Relaxed structures from a DFT study of CHOH adsorbed on Si-terminated TaSi2(10-12)

They can include metastable forms and reference structures, such as a clean host or a free molecule. Learned potentials proposed many of the starting structures, and made any amorphous part.

A slab (CH2OSi60Ta27), relaxed in rev-vdW-DF2 with the first 45 atoms held:
91
Lattice="14.3049 0 0 -4.6427 10.6756 0 0 0 22.5" pbc="T T F"
Si 10.787 1.638 6
Si 6.519 2.264 6.038
Si -0.298 5.197 6
Si 9.74 5.822 6.038
Si 2.923 8.755 6
Si -1.344 9.381 6.038
Si 13.721 0.529 6.488
Si 2.636 4.087 6.488
Si 5.857 7.646 6.488
Ta 8.317 0.564 6.88
Si 4.068 1.101 6.86
Ta 11.538 4.123 6.88
Si 7.289 4.66 6.86
Ta 0.454 7.681 6.88
Si 10.509 8.218 6.86
Ta 0.257 3.004 7.31
Ta 3.478 6.563 7.31
Ta 6.698 10.121 7.31
Ta 1.67 0.107 7.74
Ta 4.891 3.665 7.74
Ta 8.112 7.224 7.74
Si 9.069 3.049 7.759
Si -2.015 6.607 7.759
Si 1.205 10.166 7.759
Si 12.182 1.921 8.132
Si 1.098 5.48 8.132
Si 4.319 9.038 8.132
Si 6.761 2.045 8.581
Si 2.493 2.671 8.62
Si 9.981 5.604 8.581
Si 5.714 6.229 8.62
Si -1.103 9.162 8.581
Si 8.935 9.788 8.62
Si 9.695 0.936 9.069
Si -1.389 4.494 9.069
Si 1.831 8.053 9.069
Si 0.042 1.508 9.442
Si 3.263 5.067 9.442
Si 6.483 8.625 9.442
Ta 4.291 0.971 9.461
Ta 7.512 4.53 9.461
Ta 10.733 8.088 9.461
Ta 10.536 3.411 9.891
Ta -0.548 6.97 9.891
Ta 2.672 10.528 9.891
Ta 11.95 0.516 10.305
Si 5.055 3.444 10.315
Ta 0.873 4.07 10.308
Si 8.267 6.999 10.311
Ta 4.084 7.627 10.293
Si -2.817 10.565 10.314
Si 8.18 2.321 10.694
Si 11.402 5.885 10.697
Si 0.317 9.45 10.698
Si 12.774 3.093 11.179
Si 1.684 6.644 11.171
Si 9.143 9.571 11.232
Si 4.923 10.2 11.175
Si 2.709 2.443 11.28
Si 5.926 6.013 11.255
Si 8.87 4.922 11.718
Si -2.22 8.481 11.715
Si 5.621 1.354 11.761
Ta 0.274 1.414 12.02
Ta 3.494 4.987 12.013
Ta 6.734 8.522 12.026
Si 10.416 1.921 12.216
Si -0.688 5.489 12.224
Si 2.567 9.02 12.175
Ta 3.319 0.207 12.445
Ta 6.555 3.782 12.394
Ta 9.766 7.347 12.38
Ta 7.923 0.909 12.835
Ta 11.136 4.484 12.843
Ta 0.058 8.044 12.841
Si 1.112 3.832 12.948
Si 4.355 7.377 12.931
Si 12.232 0.254 12.95
Si 7.363 6.219 13.248
Si -3.78 9.783 13.243
Si 4.185 2.813 13.264
Si 12.729 2.626 13.581
Si 8.877 3.298 13.607
Si 1.691 6.223 13.583
Si -2.209 6.888 13.629
Si 4.901 9.755 13.578
Si 1.035 10.4 13.673
C 3.664 1.377 14.378
O 4.856 0.787 15.11
H 2.86 1.515 15.11
H 5.447 1.488 15.469

A slab (CH2OSi60Ta27), relaxed in rev-vdW-DF2 with the first 45 atoms held:
91
Lattice="14.3049 0 0 -4.6427 10.6756 0 0 0 22.5" pbc="T T F"
Si 10.787 1.638 6
Si 6.519 2.264 6.038
Si -0.298 5.197 6
Si 9.74 5.822 6.038
Si 2.923 8.755 6
Si -1.344 9.381 6.038
Si 13.721 0.529 6.488
Si 2.636 4.087 6.488
Si 5.857 7.646 6.488
Ta 8.317 0.564 6.88
Si 4.068 1.101 6.86
Ta 11.538 4.123 6.88
Si 7.289 4.66 6.86
Ta 0.454 7.681 6.88
Si 10.509 8.218 6.86
Ta 0.257 3.004 7.31
Ta 3.478 6.563 7.31
Ta 6.698 10.121 7.31
Ta 1.67 0.107 7.74
Ta 4.891 3.665 7.74
Ta 8.112 7.224 7.74
Si 9.069 3.049 7.759
Si -2.015 6.607 7.759
Si 1.205 10.166 7.759
Si 12.182 1.921 8.132
Si 1.098 5.48 8.132
Si 4.319 9.038 8.132
Si 6.761 2.045 8.581
Si 2.493 2.671 8.62
Si 9.981 5.604 8.581
Si 5.714 6.229 8.62
Si -1.103 9.162 8.581
Si 8.935 9.788 8.62
Si 9.695 0.936 9.069
Si -1.389 4.494 9.069
Si 1.831 8.053 9.069
Si 0.042 1.508 9.442
Si 3.263 5.067 9.442
Si 6.483 8.625 9.442
Ta 4.291 0.971 9.461
Ta 7.512 4.53 9.461
Ta 10.733 8.088 9.461
Ta 10.536 3.411 9.891
Ta -0.548 6.97 9.891
Ta 2.672 10.528 9.891
Ta 11.948 0.514 10.303
Si 5.058 3.45 10.309
Ta 0.871 4.066 10.303
Si 8.266 7 10.31
Ta 4.084 7.628 10.297
Si -2.812 10.565 10.322
Si 8.177 2.32 10.698
Si 11.4 5.886 10.696
Si 0.316 9.446 10.696
Si 12.775 3.089 11.177
Si 1.683 6.641 11.166
Si 9.145 9.573 11.236
Si 4.917 10.201 11.176
Si 2.705 2.437 11.281
Si 5.928 6.018 11.252
Si 8.869 4.926 11.715
Si -2.221 8.487 11.718
Si 5.616 1.359 11.765
Ta 0.277 1.412 12.023
Ta 3.497 4.99 12.013
Ta 6.733 8.524 12.025
Si 10.406 1.922 12.208
Si -0.695 5.477 12.21
Si 2.566 9.021 12.166
Ta 6.558 3.788 12.384
Ta 9.766 7.349 12.382
Ta 3.337 0.212 12.471
Ta 7.91 0.91 12.847
Ta 11.131 4.477 12.838
Ta 0.049 8.023 12.831
Si 12.222 0.251 12.947
Si 1.122 3.834 12.93
Si 4.36 7.378 12.942
Si 4.173 2.821 13.248
Si 7.359 6.222 13.248
Si -3.775 9.78 13.248
Si 12.718 2.615 13.58
Si 8.871 3.309 13.606
Si 1.693 6.219 13.579
Si -2.215 6.875 13.621
Si 4.901 9.756 13.579
Si 1.066 10.32 13.607
C 3.641 1.497 14.489
H 1.732 1.735 14.731
H 4.495 1.279 15.149
O 2.513 1.57 15.302

A slab (CH2OSi60Ta27), relaxed in rev-vdW-DF2 with the first 45 atoms held:
91
Lattice="14.3049 0 0 -4.6427 10.6756 0 0 0 22.5" pbc="T T F"
Si 10.787 1.638 6
Si 6.519 2.264 6.038
Si -0.298 5.197 6
Si 9.74 5.822 6.038
Si 2.923 8.755 6
Si -1.344 9.381 6.038
Si 13.721 0.529 6.488
Si 2.636 4.087 6.488
Si 5.857 7.646 6.488
Ta 8.317 0.564 6.88
Si 4.068 1.101 6.86
Ta 11.538 4.123 6.88
Si 7.289 4.66 6.86
Ta 0.454 7.681 6.88
Si 10.509 8.218 6.86
Ta 0.257 3.004 7.31
Ta 3.478 6.563 7.31
Ta 6.698 10.121 7.31
Ta 1.67 0.107 7.74
Ta 4.891 3.665 7.74
Ta 8.112 7.224 7.74
Si 9.069 3.049 7.759
Si -2.015 6.607 7.759
Si 1.205 10.166 7.759
Si 12.182 1.921 8.132
Si 1.098 5.48 8.132
Si 4.319 9.038 8.132
Si 6.761 2.045 8.581
Si 2.493 2.671 8.62
Si 9.981 5.604 8.581
Si 5.714 6.229 8.62
Si -1.103 9.162 8.581
Si 8.935 9.788 8.62
Si 9.695 0.936 9.069
Si -1.389 4.494 9.069
Si 1.831 8.053 9.069
Si 0.042 1.508 9.442
Si 3.263 5.067 9.442
Si 6.483 8.625 9.442
Ta 4.291 0.971 9.461
Ta 7.512 4.53 9.461
Ta 10.733 8.088 9.461
Ta 10.536 3.411 9.891
Ta -0.548 6.97 9.891
Ta 2.672 10.528 9.891
Ta 11.949 0.498 10.346
Si 5.047 3.45 10.304
Ta 0.868 4.084 10.299
Si 8.253 7.005 10.321
Ta 4.091 7.641 10.312
Si -2.816 10.56 10.308
Si 8.16 2.315 10.674
Si 11.413 5.878 10.688
Si 0.309 9.44 10.694
Si 12.785 3.098 11.16
Si 1.695 6.644 11.161
Si 4.926 10.176 11.209
Si 2.7 2.462 11.252
Si 5.914 6.028 11.305
Si 9.154 9.562 11.256
Si 5.616 1.362 11.708
Si 8.878 4.894 11.668
Si -2.225 8.479 11.723
Ta 0.29 1.422 12.024
Ta 3.497 4.967 12.03
Ta 6.735 8.472 12.032
Si 10.306 1.996 12.159
Si -0.684 5.524 12.193
Si 2.484 9.05 12.176
Ta 3.309 0.225 12.39
Ta 6.547 3.772 12.373
Ta 9.785 7.308 12.378
Ta 7.868 0.945 12.82
Ta 11.126 4.509 12.846
Ta 0.038 8.048 12.843
Si 1.13 3.945 12.924
Si 12.218 0.752 12.971
Si 4.321 7.543 12.978
Si 4.136 2.667 13.241
Si -3.719 9.788 13.248
Si 7.466 6.117 13.251
Si -1.205 3.048 13.592
Si 1.873 6.425 13.583
Si -2.207 6.881 13.639
Si 0.986 10.445 13.628
Si 8.854 3.334 13.654
Si 4.927 9.955 13.688
O 7.373 8.931 14.193
H 8.37 8.974 14.272
C 6.764 10.266 14.275
H 6.834 10.655 15.307

A slab (CH2OSi60Ta27), relaxed in rev-vdW-DF2 with the first 45 atoms held:
91
Lattice="14.3049 0 0 -4.6427 10.6756 0 0 0 22.5" pbc="T T F"
Si 10.787 1.638 6
Si 6.519 2.264 6.038
Si -0.298 5.197 6
Si 9.74 5.822 6.038
Si 2.923 8.755 6
Si -1.344 9.381 6.038
Si 13.721 0.529 6.488
Si 2.636 4.087 6.488
Si 5.857 7.646 6.488
Ta 8.317 0.564 6.88
Si 4.068 1.101 6.86
Ta 11.538 4.123 6.88
Si 7.289 4.66 6.86
Ta 0.454 7.681 6.88
Si 10.509 8.218 6.86
Ta 0.257 3.004 7.31
Ta 3.478 6.563 7.31
Ta 6.698 10.121 7.31
Ta 1.67 0.107 7.74
Ta 4.891 3.665 7.74
Ta 8.112 7.224 7.74
Si 9.069 3.049 7.759
Si -2.015 6.607 7.759
Si 1.205 10.166 7.759
Si 12.182 1.921 8.132
Si 1.098 5.48 8.132
Si 4.319 9.038 8.132
Si 6.761 2.045 8.581
Si 2.493 2.671 8.62
Si 9.981 5.604 8.581
Si 5.714 6.229 8.62
Si -1.103 9.162 8.581
Si 8.935 9.788 8.62
Si 9.695 0.936 9.069
Si -1.389 4.494 9.069
Si 1.831 8.053 9.069
Si 0.042 1.508 9.442
Si 3.263 5.067 9.442
Si 6.483 8.625 9.442
Ta 4.291 0.971 9.461
Ta 7.512 4.53 9.461
Ta 10.733 8.088 9.461
Ta 10.536 3.411 9.891
Ta -0.548 6.97 9.891
Ta 2.672 10.528 9.891
Ta 11.948 0.511 10.296
Si 5.038 3.436 10.305
Ta 0.862 4.072 10.295
Si 8.276 6.997 10.336
Ta 4.083 7.624 10.326
Si -2.811 10.56 10.31
Si 8.185 2.321 10.69
Si 11.405 5.875 10.691
Si 0.318 9.444 10.701
Si 5.968 6.004 11.147
Si 12.769 3.076 11.162
Si 1.697 6.633 11.168
Si 9.172 9.6 11.233
Si 4.925 10.175 11.176
Si 2.695 2.456 11.252
Si 5.641 1.347 11.72
Si 8.863 4.908 11.696
Si -2.217 8.476 11.721
Ta 0.288 1.42 12.024
Ta 3.498 4.954 12.027
Ta 6.789 8.47 12.062
Si 10.393 1.93 12.213
Si -0.684 5.488 12.207
Si 2.525 9.06 12.183
Ta 3.318 0.229 12.387
Ta 6.53 3.759 12.371
Ta 9.761 7.389 12.421
Ta 7.921 0.903 12.818
Ta 11.121 4.49 12.844
Ta 0.053 8.033 12.845
Si 12.192 0.292 12.927
Si 1.116 3.865 12.931
Si 4.417 7.354 13.016
Si 4.131 2.646 13.24
Si -3.69 9.806 13.249
Si 6.485 6.087 13.507
Si 12.815 2.71 13.571
Si 8.858 3.306 13.618
Si 1.768 6.28 13.577
Si -2.204 6.874 13.628
Si 4.856 9.723 13.598
Si 1.004 10.428 13.621
C 7.926 7.352 13.842
H 8.763 6.557 14.008
O 7.743 8.085 15.038
H 8.438 8.775 15.066

A slab (CH2OSi60Ta27), relaxed in rev-vdW-DF2 with the first 45 atoms held:
91
Lattice="14.3049 0 0 -4.6427 10.6756 0 0 0 22.5" pbc="T T F"
Si 10.787 1.638 6
Si 6.519 2.264 6.038
Si -0.298 5.197 6
Si 9.74 5.822 6.038
Si 2.923 8.755 6
Si -1.344 9.381 6.038
Si 13.721 0.529 6.488
Si 2.636 4.087 6.488
Si 5.857 7.646 6.488
Ta 8.317 0.564 6.88
Si 4.068 1.101 6.86
Ta 11.538 4.123 6.88
Si 7.289 4.66 6.86
Ta 0.454 7.681 6.88
Si 10.509 8.218 6.86
Ta 0.257 3.004 7.31
Ta 3.478 6.563 7.31
Ta 6.698 10.121 7.31
Ta 1.67 0.107 7.74
Ta 4.891 3.665 7.74
Ta 8.112 7.224 7.74
Si 9.069 3.049 7.759
Si -2.015 6.607 7.759
Si 1.205 10.166 7.759
Si 12.182 1.921 8.132
Si 1.098 5.48 8.132
Si 4.319 9.038 8.132
Si 6.761 2.045 8.581
Si 2.493 2.671 8.62
Si 9.981 5.604 8.581
Si 5.714 6.229 8.62
Si -1.103 9.162 8.581
Si 8.935 9.788 8.62
Si 9.695 0.936 9.069
Si -1.389 4.494 9.069
Si 1.831 8.053 9.069
Si 0.042 1.508 9.442
Si 3.263 5.067 9.442
Si 6.483 8.625 9.442
Ta 4.291 0.971 9.461
Ta 7.512 4.53 9.461
Ta 10.733 8.088 9.461
Ta 10.536 3.411 9.891
Ta -0.548 6.97 9.891
Ta 2.672 10.528 9.891
Ta 11.946 0.505 10.306
Si 5.066 3.443 10.33
Ta 0.859 4.076 10.294
Si 8.282 7.016 10.313
Si -2.822 10.555 10.308
Ta 4.093 7.646 10.361
Si 8.173 2.33 10.705
Si 11.399 5.878 10.691
Si 0.31 9.448 10.697
Si 2.682 2.44 11.217
Si 12.772 3.079 11.167
Si 5.942 6.004 11.243
Si 1.709 6.664 11.187
Si 9.173 9.587 11.246
Si 4.896 10.209 11.189
Si 5.642 1.371 11.738
Si -2.21 8.484 11.714
Si 8.845 4.894 11.758
Ta 0.285 1.413 12.019
Ta 3.473 4.952 12.002
Ta 6.764 8.594 11.962
Si 2.476 9.055 12.149
Si 10.401 1.914 12.223
Si -0.682 5.483 12.2
Ta 3.312 0.219 12.377
Ta 9.793 7.348 12.382
Ta 6.507 3.777 12.467
Ta 7.906 0.884 12.823
Ta 11.121 4.48 12.841
Ta 0.049 8.028 12.84
Si 1.105 3.84 12.927
Si 12.217 0.264 12.96
Si 4.042 2.643 13.214
Si 7.437 6.422 13.214
Si 4.702 6.995 13.282
Si -3.722 9.785 13.252
Si 4.683 9.432 13.51
Si 12.762 2.649 13.563
Si 8.889 3.258 13.627
Si 1.699 6.201 13.581
Si -2.207 6.871 13.609
Si 0.996 10.423 13.621
C 6.045 6.125 14.48
O 5.917 4.668 14.563
H 4.972 4.422 14.732
H 6.093 6.566 15.489

A slab (CH2OSi60Ta27), relaxed in rev-vdW-DF2 with the first 45 atoms held:
91
Lattice="14.3049 0 0 -4.6427 10.6756 0 0 0 22.5" pbc="T T F"
Si 10.787 1.638 6
Si 6.519 2.264 6.038
Si -0.298 5.197 6
Si 9.74 5.822 6.038
Si 2.923 8.755 6
Si -1.344 9.381 6.038
Si 13.721 0.529 6.488
Si 2.636 4.087 6.488
Si 5.857 7.646 6.488
Ta 8.317 0.564 6.88
Si 4.068 1.101 6.86
Ta 11.538 4.123 6.88
Si 7.289 4.66 6.86
Ta 0.454 7.681 6.88
Si 10.509 8.218 6.86
Ta 0.257 3.004 7.31
Ta 3.478 6.563 7.31
Ta 6.698 10.121 7.31
Ta 1.67 0.107 7.74
Ta 4.891 3.665 7.74
Ta 8.112 7.224 7.74
Si 9.069 3.049 7.759
Si -2.015 6.607 7.759
Si 1.205 10.166 7.759
Si 12.182 1.921 8.132
Si 1.098 5.48 8.132
Si 4.319 9.038 8.132
Si 6.761 2.045 8.581
Si 2.493 2.671 8.62
Si 9.981 5.604 8.581
Si 5.714 6.229 8.62
Si -1.103 9.162 8.581
Si 8.935 9.788 8.62
Si 9.695 0.936 9.069
Si -1.389 4.494 9.069
Si 1.831 8.053 9.069
Si 0.042 1.508 9.442
Si 3.263 5.067 9.442
Si 6.483 8.625 9.442
Ta 4.291 0.971 9.461
Ta 7.512 4.53 9.461
Ta 10.733 8.088 9.461
Ta 10.536 3.411 9.891
Ta -0.548 6.97 9.891
Ta 2.672 10.528 9.891
Ta 11.949 0.506 10.298
Si 5.039 3.436 10.303
Ta 0.859 4.068 10.292
Ta 4.083 7.624 10.324
Si -2.816 10.554 10.31
Si 8.287 7 10.361
Si 8.184 2.32 10.69
Si 11.396 5.888 10.711
Si 0.31 9.444 10.696
Si 5.971 6.012 11.135
Si 2.696 2.456 11.249
Si 12.77 3.067 11.163
Si 1.698 6.623 11.156
Si 9.183 9.591 11.244
Si 4.922 10.185 11.182
Si 5.637 1.349 11.721
Si 8.879 4.896 11.68
Si -2.242 8.467 11.739
Ta 0.294 1.411 12.022
Ta 3.506 4.95 12.032
Ta 6.757 8.488 12.051
Si 10.386 1.931 12.22
Si -0.679 5.475 12.189
Si 2.51 9.073 12.184
Ta 3.311 0.225 12.385
Ta 6.523 3.762 12.373
Ta 9.744 7.385 12.496
Ta 7.915 0.915 12.824
Ta 11.14 4.466 12.837
Ta 0.049 8.028 12.83
Si 12.201 0.273 12.929
Si 1.131 3.858 12.929
Si 4.352 7.399 12.994
Si 4.125 2.635 13.242
Si -3.701 9.807 13.28
Si 6.302 6.064 13.524
Si 12.826 2.689 13.566
Si 8.844 3.335 13.636
Si 1.782 6.295 13.568
Si -2.164 6.839 13.632
Si 4.865 9.757 13.604
Si 0.998 10.434 13.627
C 7.604 7.335 14.023
O 8.899 6.753 14.382
H 8.845 5.762 14.487
H 7.368 8.074 14.8
